Relaxed structures from a DFT study of Ti on Si's site at the 90° Shockley partial in Si (Fd-3m)

They can include metastable forms and reference structures, such as a clean host or a free molecule. Learned potentials proposed many of the starting structures, and made any amorphous part.

The defect in the dipole's cell (Si575Ti, charge -1, net moment 1 μB), relaxed in r2SCAN:
576
Lattice="18.8602 -18.9094 0.0129 21.0645 18.9094 -0.0214 0 0 15.3992" pbc="T T T"
Si 21.824 -15.347 0.014
Si 21.737 -12.99 0.012
Si 17.282 -12.209 0.01
Si 23.922 -12.159 0.014
Si 10.545 -9.877 0.009
Si 17.259 -9.844 0.011
Si 23.901 -9.817 0.014
Si 19.485 -9.056 0.013
Si 19.52 -6.696 0.017
Si 26.135 -6.695 0.015
Si 8.261 -5.883 0.005
Si 15.071 -5.9 0.007
Si 21.747 -5.904 0.019
Si 28.345 -5.927 0.039
Si 15.172 -3.533 0.009
Si 21.857 -3.548 0.022
Si 3.678 -2.755 0.011
Si 17.447 -2.76 0.013
Si 24.091 -2.757 0.018
Si 17.745 -0.411 0.022
Si 24.299 -0.402 0.041
Si 1.076 0.397 0.011
Si 19.985 0.396 0.01
Si 20.263 2.746 0.017
Si 26.978 2.74 0.023
Si 7.339 2.793 0.001
Si 13.746 2.893 0.022
Si 29.319 3.393 0.016
Si 22.512 3.543 0.018
Si 15.957 3.6 0.014
Si 29.352 5.801 0.009
Si 16.019 5.935 0.013
Si 22.62 5.902 0.011
Si 31.598 6.627 -0.014
Si 18.229 6.708 0.008
Si 24.864 6.68 0.013
Si 24.894 9.047 0.003
Si 11.645 9.066 -0.005
Si 18.25 9.055 0.003
Si 13.854 9.819 0.023
Si 20.458 9.85 -0.002
Si 27.131 9.828 0.008
Si 13.832 12.149 0.047
Si 20.422 12.206 -0.012
Si 27.105 12.204 -0.005
Si 22.63 12.997 -0.011
Si 22.534 15.356 -0.019
Si 28.404 -3.582 0.057
Si 30.612 -2.854 0.13
Si 3.343 -0.396 0.07
Si 7.629 0.429 0.069
Si 26.517 0.421 0.098
Si 13.353 0.611 0.269
Si 31.092 -0.59 0.586
Si 11.137 0.616 1.258
Si 33.296 -0.598 1.62
Si 11.723 -3.425 1.806
Si 10.579 2.868 1.763
Si 16.312 -16.15 1.919
Si 18.514 -15.348 1.931
Si 18.418 -12.991 1.931
Si 25.024 -12.957 1.925
Si 13.889 -12.262 1.928
Si 20.626 -12.199 1.935
Si 13.891 -9.869 1.924
Si 20.597 -9.843 1.935
Si 27.189 -9.817 1.914
Si 16.131 -9.067 1.938
Si 29.407 -9.094 1.933
Si 9.431 -9.044 1.935
Si 22.805 -9.042 1.94
Si 29.406 -6.775 1.944
Si 16.167 -6.69 1.943
Si 22.836 -6.691 1.943
Si 9.437 -6.638 1.925
Si 18.415 -5.911 1.944
Si 25.051 -5.909 1.939
Si 11.689 -5.825 1.867
Si 25.14 -3.557 1.948
Si 4.834 -3.532 1.939
Si 33.744 -2.884 1.903
Si 20.772 -2.754 1.948
Si 14.062 -2.702 1.913
Si 37.687 0.397 1.868
Si 16.972 2.748 1.943
Si 4.073 2.762 1.928
Si 32.72 3.372 1.908
Si 19.198 3.543 1.945
Si 6.225 3.609 1.904
Si 12.713 3.73 1.926
Si 32.713 5.789 1.907
Si 19.301 5.898 1.935
Si 25.978 5.893 1.946
Si 12.736 6.037 1.935
Si 28.25 6.624 1.95
Si 14.954 6.732 1.938
Si 21.525 6.697 1.935
Si 8.342 6.769 1.866
Si 28.267 9.026 1.931
Si 14.958 9.059 1.943
Si 21.558 9.057 1.926
Si 17.156 9.847 1.927
Si 23.782 9.848 1.926
Si 17.118 12.19 1.915
Si 23.756 12.213 1.917
Si 19.309 12.991 1.912
Si 25.98 13.012 1.919
Si 19.206 15.342 1.894
Si 21.392 16.145 1.901
Si 21.065 18.503 1.899
Si 31.602 -6.018 2.01
Si 18.522 -3.547 1.951
Si 27.353 -2.784 1.976
Si 7.058 -2.704 1.952
Si 14.535 -0.374 2.017
Si 20.996 -0.397 1.966
Si 27.569 -0.424 1.981
Si 4.475 0.415 1.991
Si 16.756 0.395 1.973
Si 23.235 0.407 1.957
Si 30.367 2.633 2.011
Si 23.6 2.752 1.95
Si 25.887 3.527 1.964
Si 31.581 -3.696 2.056
Si 6.789 -0.338 2.103
Si 29.789 0.325 2.286
Si 11.237 -0.341 3.467
Si 34.265 0.334 3.617
Si 9.467 3.684 3.697
Si 15.062 -13.014 3.847
Si 26.091 -9.068 3.846
Si 12.777 -9.033 3.842
Si 12.794 -6.633 3.823
Si 10.662 -2.648 3.754
Si 36.57 -0.415 3.751
Si 1.091 0.404 3.824
Si 33.984 2.698 3.802
Si 13.687 2.783 3.834
Si 36.206 3.529 3.818
Si 9.45 6.009 3.768
Si 31.607 6.632 3.843
Si 18.242 9.035 3.847
Si 20.449 9.838 3.85
Si 27.151 9.865 3.847
Si 20.416 12.195 3.838
Si 27.147 12.257 3.839
Si 16.023 12.958 3.848
Si 22.622 12.988 3.839
Si 22.52 15.345 3.826
Si 18.109 16.147 3.818
Si 19.641 -16.146 3.856
Si 21.828 -15.342 3.864
Si 21.732 -12.992 3.86
Si 17.286 -12.215 3.855
Si 23.924 -12.193 3.859
Si 10.548 -9.873 3.856
Si 17.263 -9.85 3.857
Si 23.891 -9.85 3.861
Si 19.488 -9.061 3.861
Si 19.524 -6.701 3.864
Si 26.096 -6.74 3.862
Si 28.31 -6.036 3.865
Si 15.056 -5.872 3.867
Si 21.748 -5.904 3.868
Si 8.324 -5.801 3.859
Si 28.331 -3.728 3.879
Si 34.817 -3.607 3.851
Si 15.131 -3.495 3.876
Si 21.853 -3.549 3.871
Si 8.312 -3.386 3.85
Si 3.655 -2.764 3.854
Si 24.078 -2.757 3.871
Si 17.425 -2.746 3.88
Si 3.327 -0.404 3.857
Si 17.711 -0.396 3.949
Si 24.29 -0.401 3.876
Si 13.435 0.425 3.909
Si 19.972 0.399 3.922
Si 26.509 0.376 3.877
Si 20.267 2.75 3.876
Si 26.982 2.707 3.903
Si 7.293 2.894 3.856
Si 15.907 3.544 3.863
Si 22.516 3.549 3.876
Si 29.354 5.823 3.906
Si 15.999 5.893 3.859
Si 22.626 5.912 3.863
Si 18.212 6.684 3.857
Si 24.871 6.7 3.866
Si 11.644 6.773 3.857
Si 11.642 9.092 3.864
Si 24.908 9.072 3.853
Si 13.862 9.809 3.873
Si 13.848 12.131 3.896
Si 30.472 -2.879 3.992
Si 29.322 3.424 3.962
Si 7.701 0.604 4.121
Si 29.909 -0.628 4.49
Si 9.905 0.608 5.125
Si 27.73 -0.61 5.595
Si 10.444 2.852 5.631
Si 11.713 -3.434 5.74
Si 33.444 -0.423 5.653
Si 37.697 0.396 5.678
Si 8.356 6.749 5.718
Si 19.223 15.346 5.744
Si 21.1 18.512 5.726
Si 16.297 -16.155 5.769
Si 18.505 -15.357 5.781
Si 18.412 -12.998 5.784
Si 25.022 -12.943 5.798
Si 13.941 -12.207 5.774
Si 20.621 -12.207 5.787
Si 20.59 -9.851 5.789
Si 13.917 -9.831 5.766
Si 27.196 -9.827 5.766
Si 22.798 -9.057 5.786
Si 29.402 -9.063 5.799
Si 9.431 -9.044 5.782
Si 16.152 -9.048 5.781
Si 16.185 -6.681 5.782
Si 22.823 -6.71 5.793
Si 29.402 -6.741 5.81
Si 9.436 -6.643 5.781
Si 31.61 -6.009 5.826
Si 18.431 -5.906 5.789
Si 25.034 -5.939 5.789
Si 11.684 -5.831 5.762
Si 25.1 -3.602 5.798
Si 4.817 -3.548 5.773
Si 18.54 -3.547 5.793
Si 27.311 -2.893 5.794
Si 20.791 -2.75 5.801
Si 33.709 -2.791 5.755
Si 7.027 -2.706 5.767
Si 14.022 -2.696 5.825
Si 21.077 -0.401 5.826
Si 4.31 0.408 5.813
Si 23.322 0.402 5.83
Si 16.955 2.746 5.797
Si 4.074 2.773 5.778
Si 23.607 2.754 5.804
Si 19.189 3.539 5.796
Si 25.881 3.529 5.811
Si 32.861 3.507 5.764
Si 6.232 3.631 5.8
Si 12.657 3.585 5.761
Si 12.702 5.931 5.77
Si 19.296 5.898 5.786
Si 25.975 5.898 5.794
Si 32.785 5.881 5.762
Si 14.922 6.679 5.782
Si 21.523 6.693 5.787
Si 28.229 6.677 5.799
Si 14.947 9.013 5.785
Si 21.556 9.053 5.777
Si 28.258 9.059 5.778
Si 17.149 9.813 5.771
Si 23.78 9.843 5.778
Si 17.127 12.155 5.757
Si 23.749 12.207 5.765
Si 19.31 12.988 5.76
Si 25.972 12.997 5.764
Si 21.408 16.149 5.751
Si 31.585 -3.685 5.863
Si 6.521 -0.372 5.879
Si 16.587 0.405 5.871
Si 30.638 2.682 5.861
Si 14.265 -0.334 5.959
Si 31.264 0.372 6.08
Si 9.812 -0.372 7.311
Si 34.828 -3.636 7.647
Si 10.41 -2.68 7.597
Si 36.728 -0.409 7.636
Si 26.838 0.34 7.637
Si 34.521 0.37 7.563
Si 9.463 3.677 7.591
Si 9.441 6 7.646
Si 19.634 -16.149 7.71
Si 21.823 -15.348 7.715
Si 15.072 -12.995 7.705
Si 21.736 -12.99 7.713
Si 17.293 -12.201 7.711
Si 23.922 -12.16 7.715
Si 10.553 -9.859 7.709
Si 17.266 -9.835 7.712
Si 23.901 -9.818 7.714
Si 19.492 -9.05 7.715
Si 12.789 -9.048 7.693
Si 26.109 -9.036 7.693
Si 12.819 -6.664 7.674
Si 19.528 -6.689 7.72
Si 26.135 -6.697 7.712
Si 8.261 -5.881 7.706
Si 15.076 -5.894 7.709
Si 21.757 -5.897 7.721
Si 28.347 -5.931 7.736
Si 28.402 -3.588 7.747
Si 8.185 -3.508 7.695
Si 15.175 -3.529 7.711
Si 21.869 -3.537 7.728
Si 3.678 -2.754 7.713
Si 17.451 -2.756 7.719
Si 24.107 -2.747 7.726
Si 17.754 -0.408 7.733
Si 24.499 -0.407 7.696
Si 1.072 0.397 7.72
Si 19.999 0.396 7.731
Si 20.268 2.747 7.723
Si 27.05 2.708 7.696
Si 34.018 2.707 7.693
Si 7.337 2.793 7.701
Si 13.743 2.894 7.723
Si 22.518 3.542 7.728
Si 29.352 3.461 7.721
Si 36.225 3.548 7.688
Si 15.953 3.602 7.717
Si 29.366 5.847 7.702
Si 16.017 5.937 7.714
Si 22.622 5.903 7.715
Si 11.643 6.747 7.691
Si 18.227 6.711 7.709
Si 24.866 6.681 7.719
Si 31.615 6.652 7.687
Si 24.895 9.049 7.706
Si 11.642 9.072 7.701
Si 18.25 9.057 7.703
Si 13.862 9.795 7.706
Si 27.13 9.833 7.709
Si 20.457 9.853 7.699
Si 13.849 12.116 7.717
Si 20.422 12.208 7.69
Si 27.103 12.208 7.695
Si 16.03 12.937 7.67
Si 22.63 13.001 7.691
Si 22.534 15.359 7.684
Si 18.117 16.136 7.664
Si 30.618 -2.867 7.824
Si 3.341 -0.396 7.774
Si 7.625 0.429 7.768
Si 13.346 0.612 7.971
Si 31.155 -0.608 8.23
Si 11.132 0.617 8.959
Si 33.331 -0.619 9.304
Si 11.722 -3.424 9.507
Si 10.576 2.868 9.464
Si 16.313 -16.149 9.631
Si 18.515 -15.347 9.637
Si 18.419 -12.99 9.635
Si 25.024 -12.956 9.626
Si 13.903 -12.244 9.629
Si 20.627 -12.198 9.637
Si 13.9 -9.855 9.626
Si 20.6 -9.842 9.637
Si 27.189 -9.814 9.616
Si 16.138 -9.057 9.639
Si 29.401 -9.078 9.642
Si 9.434 -9.04 9.637
Si 22.808 -9.041 9.641
Si 16.175 -6.682 9.644
Si 22.844 -6.691 9.644
Si 9.438 -6.636 9.626
Si 18.423 -5.904 9.646
Si 25.06 -5.909 9.64
Si 11.69 -5.823 9.568
Si 25.158 -3.561 9.649
Si 4.833 -3.532 9.643
Si 33.77 -2.906 9.583
Si 14.06 -2.701 9.614
Si 21.085 -0.398 9.649
Si 23.374 0.388 9.625
Si 37.687 0.398 9.603
Si 23.638 2.74 9.64
Si 4.073 2.763 9.63
Si 16.97 2.753 9.645
Si 32.745 3.413 9.607
Si 19.196 3.546 9.645
Si 25.928 3.491 9.642
Si 6.224 3.611 9.605
Si 12.71 3.731 9.627
Si 32.732 5.817 9.608
Si 19.3 5.902 9.635
Si 25.997 5.87 9.631
Si 12.735 6.038 9.636
Si 14.952 6.735 9.639
Si 21.524 6.699 9.636
Si 8.342 6.772 9.568
Si 28.269 9.032 9.631
Si 14.957 9.061 9.643
Si 21.557 9.059 9.627
Si 17.155 9.847 9.626
Si 23.782 9.85 9.627
Si 17.118 12.19 9.616
Si 23.755 12.215 9.619
Si 19.308 12.991 9.614
Si 25.98 13.011 9.621
Si 19.207 15.342 9.601
Si 21.392 16.146 9.606
Si 21.066 18.504 9.617
Si 29.404 -6.753 9.656
Si 31.626 -6.078 9.672
Si 31.633 -3.78 9.699
Si 18.533 -3.541 9.653
Si 27.379 -2.785 9.68
Si 7.057 -2.704 9.653
Si 20.787 -2.748 9.651
Si 14.531 -0.373 9.716
Si 27.736 -0.445 9.674
Si 4.474 0.416 9.695
Si 16.749 0.399 9.673
Si 30.417 2.692 9.683
Si 28.257 6.635 9.65
Si 6.788 -0.338 9.804
Si 30.062 0.368 9.987
Si 11.235 -0.342 11.166
Si 34.189 0.308 11.357
Si 9.467 3.686 11.398
Si 12.777 -9.032 11.543
Si 26.104 -9.046 11.549
Si 12.796 -6.632 11.523
Si 10.661 -2.649 11.454
Si 36.522 -0.42 11.468
Si 1.094 0.405 11.535
Si 33.962 2.683 11.512
Si 13.686 2.783 11.533
Si 36.188 3.52 11.523
Si 9.45 6.01 11.469
Si 31.608 6.634 11.543
Si 18.239 9.038 11.549
Si 24.912 9.062 11.546
Si 27.153 9.86 11.55
Si 20.412 12.196 11.541
Si 27.148 12.253 11.541
Si 16.02 12.955 11.549
Si 22.619 12.988 11.541
Si 22.516 15.344 11.531
Si 18.098 16.147 11.522
Si 19.643 -16.144 11.561
Si 21.83 -15.338 11.566
Si 15.055 -13.02 11.551
Si 21.737 -12.986 11.562
Si 17.28 -12.219 11.558
Si 23.93 -12.183 11.561
Si 10.55 -9.873 11.557
Si 17.262 -9.852 11.559
Si 23.902 -9.836 11.562
Si 19.489 -9.061 11.562
Si 19.529 -6.701 11.564
Si 26.122 -6.709 11.567
Si 28.333 -5.967 11.59
Si 15.057 -5.871 11.566
Si 21.755 -5.902 11.567
Si 8.324 -5.803 11.56
Si 28.435 -3.639 11.589
Si 34.809 -3.613 11.557
Si 15.133 -3.494 11.575
Si 21.868 -3.548 11.57
Si 8.311 -3.388 11.551
Si 3.652 -2.764 11.557
Si 24.101 -2.76 11.571
Si 30.656 -2.846 11.581
Si 17.427 -2.744 11.576
Si 3.328 -0.404 11.563
Si 17.727 -0.396 11.631
Si 24.398 -0.417 11.574
Si 13.432 0.425 11.607
Si 19.998 0.397 11.587
Si 26.65 0.36 11.617
Si 20.277 2.748 11.566
Si 27.02 2.701 11.594
Si 7.293 2.895 11.557
Si 22.528 3.541 11.558
Si 15.904 3.55 11.564
Si 29.361 5.817 11.598
Si 15.996 5.902 11.562
Si 22.633 5.905 11.555
Si 18.21 6.688 11.557
Si 24.88 6.686 11.55
Si 11.643 6.775 11.557
Si 11.64 9.095 11.565
Si 13.861 9.811 11.577
Si 20.446 9.84 11.551
Si 13.845 12.131 11.601
Si 29.342 3.421 11.655
Si 7.703 0.604 11.821
Ti 29.214 -0.855 11.943
Si 9.907 0.608 12.825
Si 10.445 2.852 13.33
Si 11.713 -3.435 13.439
Si 33.236 -0.455 13.357
Si 37.672 0.389 13.38
Si 8.356 6.751 13.418
Si 19.208 15.347 13.449
Si 21.085 18.51 13.428
Si 16.287 -16.159 13.471
Si 18.497 -15.358 13.482
Si 18.41 -12.999 13.485
Si 25.023 -12.942 13.498
Si 13.918 -12.228 13.474
Si 20.621 -12.204 13.487
Si 13.907 -9.847 13.465
Si 20.594 -9.847 13.489
Si 27.197 -9.825 13.467
Si 16.144 -9.057 13.48
Si 29.399 -9.059 13.498
Si 9.431 -9.049 13.483
Si 22.804 -9.047 13.486
Si 16.181 -6.688 13.48
Si 22.835 -6.697 13.494
Si 29.405 -6.736 13.518
Si 9.436 -6.647 13.481
Si 31.609 -6.004 13.537
Si 18.426 -5.91 13.486
Si 25.05 -5.914 13.493
Si 11.683 -5.833 13.462
Si 31.567 -3.688 13.546
Si 18.538 -3.551 13.488
Si 25.151 -3.571 13.491
Si 4.818 -3.55 13.473
Si 20.789 -2.752 13.491
Si 27.36 -2.785 13.521
Si 33.689 -2.793 13.455
Si 7.027 -2.707 13.467
Si 14.022 -2.696 13.522
Si 21.072 -0.402 13.498
Si 4.316 0.409 13.513
Si 23.311 0.402 13.484
Si 30.583 2.563 13.546
Si 16.958 2.746 13.491
Si 4.077 2.774 13.478
Si 23.605 2.752 13.491
Si 19.193 3.538 13.486
Si 25.878 3.528 13.489
Si 32.801 3.455 13.465
Si 6.234 3.632 13.5
Si 12.659 3.584 13.459
Si 32.76 5.842 13.461
Si 12.704 5.929 13.467
Si 19.299 5.897 13.482
Si 25.976 5.894 13.485
Si 14.919 6.69 13.488
Si 21.526 6.689 13.479
Si 28.234 6.658 13.497
Si 14.941 9.028 13.498
Si 21.557 9.05 13.473
Si 28.26 9.045 13.481
Si 17.146 9.817 13.474
Si 23.782 9.836 13.471
Si 17.119 12.159 13.463
Si 23.751 12.201 13.463
Si 19.303 12.989 13.462
Si 25.973 12.995 13.464
Si 21.397 16.148 13.455
Si 6.526 -0.373 13.579
Si 16.593 0.404 13.555
Si 27.604 -0.442 13.684
Si 14.269 -0.335 13.652
Si 30.92 0.173 13.698
Si 9.815 -0.372 15.011
Si 34.432 0.343 15.216
Si 10.411 -2.68 15.296
Si 36.666 -0.413 15.322
Si 9.465 3.677 15.29
Si 9.442 6 15.345
Si 19.635 -16.149 15.407
Si 15.06 -13.009 15.402
Si 12.781 -9.06 15.392
Si 26.108 -9.034 15.393
Si 12.815 -6.673 15.372
Si 34.796 -3.63 15.358
Si 8.187 -3.509 15.394
Si 33.987 2.682 15.381
Si 36.199 3.534 15.385
Si 11.646 6.743 15.386
Si 16.02 12.944 15.378
Si 18.092 16.137 15.368
